Relaxed structures: P42/nmc ZrO2(100) on P4/nmm SnO(001)

3 cells of ZrO2(100) on 4 of SnO(001), with [001] along [110]; the film is strained by +3.2% and −0.4% in the plane and −0.2% along its normal. The learned potential PET-MAD placed the film on the substrate, for up to three pairs of terminations. DFT then relaxed up to 6 Å on each side of the interface, with the rest of the substrate held and the rest of the film rigid, and the same atoms of each slab alone.

The strained slab of P42/nmc ZrO2(100) alone (66 O and 33 Zr atoms), relaxed in r2SCAN+rVV10:
99
Lattice="3.7972 3.7972 0 -7.5945 7.5945 0 0 0 32" pbc="T T F"
O 1.591 2.229 6.921
O -0.941 4.761 6.921
O -3.472 7.292 6.921
O 3.355 3.993 6.989
O 0.823 6.525 6.989
O -1.708 9.057 6.988
Zr 1.138 4.308 7.28
Zr -1.393 6.84 7.28
Zr -3.925 9.371 7.28
Zr 0.553 1.191 8.483
Zr -1.979 3.723 8.483
Zr -4.51 6.254 8.483
O 0.139 3.309 8.752
O 2.085 5.255 8.806
O -2.393 5.841 8.752
O -0.446 7.787 8.806
O -4.924 8.372 8.752
O -2.978 10.319 8.806
O 0.218 0.856 10.572
O -2.314 3.387 10.572
O -4.845 5.919 10.572
O 2.13 2.77 10.733
Zr 1.538 4.71 10.745
O -0.401 5.302 10.733
Zr -0.994 7.242 10.745
O -2.933 7.833 10.733
Zr -3.525 9.773 10.745
Zr 0.958 1.598 12.411
O -1.48 1.691 12.411
O 0.419 3.592 12.411
Zr -1.574 4.13 12.411
O -4.011 4.223 12.411
O -2.112 6.123 12.411
Zr -4.106 6.661 12.411
O -6.543 6.754 12.411
O -4.644 8.655 12.411
O 0.237 0.866 14.206
O 2.133 2.766 14.206
O -2.295 3.398 14.206
Zr 1.594 4.762 14.208
O -0.399 5.298 14.206
O -4.826 5.929 14.206
Zr -0.937 7.293 14.208
O -2.93 7.829 14.206
Zr -3.468 9.825 14.208
Zr 0.958 1.598 16.001
O -1.48 1.691 16.001
O 0.419 3.592 16.001
Zr -1.574 4.13 16.001
O -4.011 4.223 16.001
O -2.112 6.123 16.001
Zr -4.106 6.661 16.001
O -6.543 6.754 16.001
O -4.644 8.655 16.001
O 0.237 0.866 17.796
O 2.133 2.766 17.796
O -2.295 3.398 17.796
Zr 1.594 4.762 17.798
O -0.399 5.298 17.796
O -4.826 5.929 17.796
Zr -0.937 7.293 17.798
O -2.93 7.829 17.796
Zr -3.468 9.825 17.798
Zr 0.958 1.598 19.592
O -1.48 1.691 19.592
O 0.419 3.592 19.591
Zr -1.574 4.13 19.592
O -4.011 4.223 19.592
O -2.112 6.123 19.591
Zr -4.106 6.661 19.592
O -6.543 6.754 19.592
O -4.644 8.655 19.591
O 2.13 2.771 21.267
Zr 1.537 4.713 21.253
O -0.402 5.303 21.267
Zr -0.995 7.244 21.253
O -2.933 7.834 21.267
Zr -3.526 9.776 21.253
O 0.223 0.857 21.429
O -2.308 3.389 21.429
O -4.84 5.92 21.429
O 2.075 5.243 23.194
O -0.457 7.774 23.194
O -2.988 10.306 23.194
O 0.128 3.295 23.267
O -2.404 5.826 23.267
O -4.936 8.358 23.267
Zr 0.555 1.189 23.527
Zr -1.977 3.721 23.527
Zr -4.508 6.252 23.527
Zr 1.141 4.31 24.729
Zr -1.39 6.842 24.729
Zr -3.922 9.373 24.729
O 3.361 3.998 25.03
O 0.83 6.529 25.03
O -1.702 9.061 25.03
O 1.604 2.237 25.093
O -0.928 4.769 25.093
O -3.459 7.3 25.093
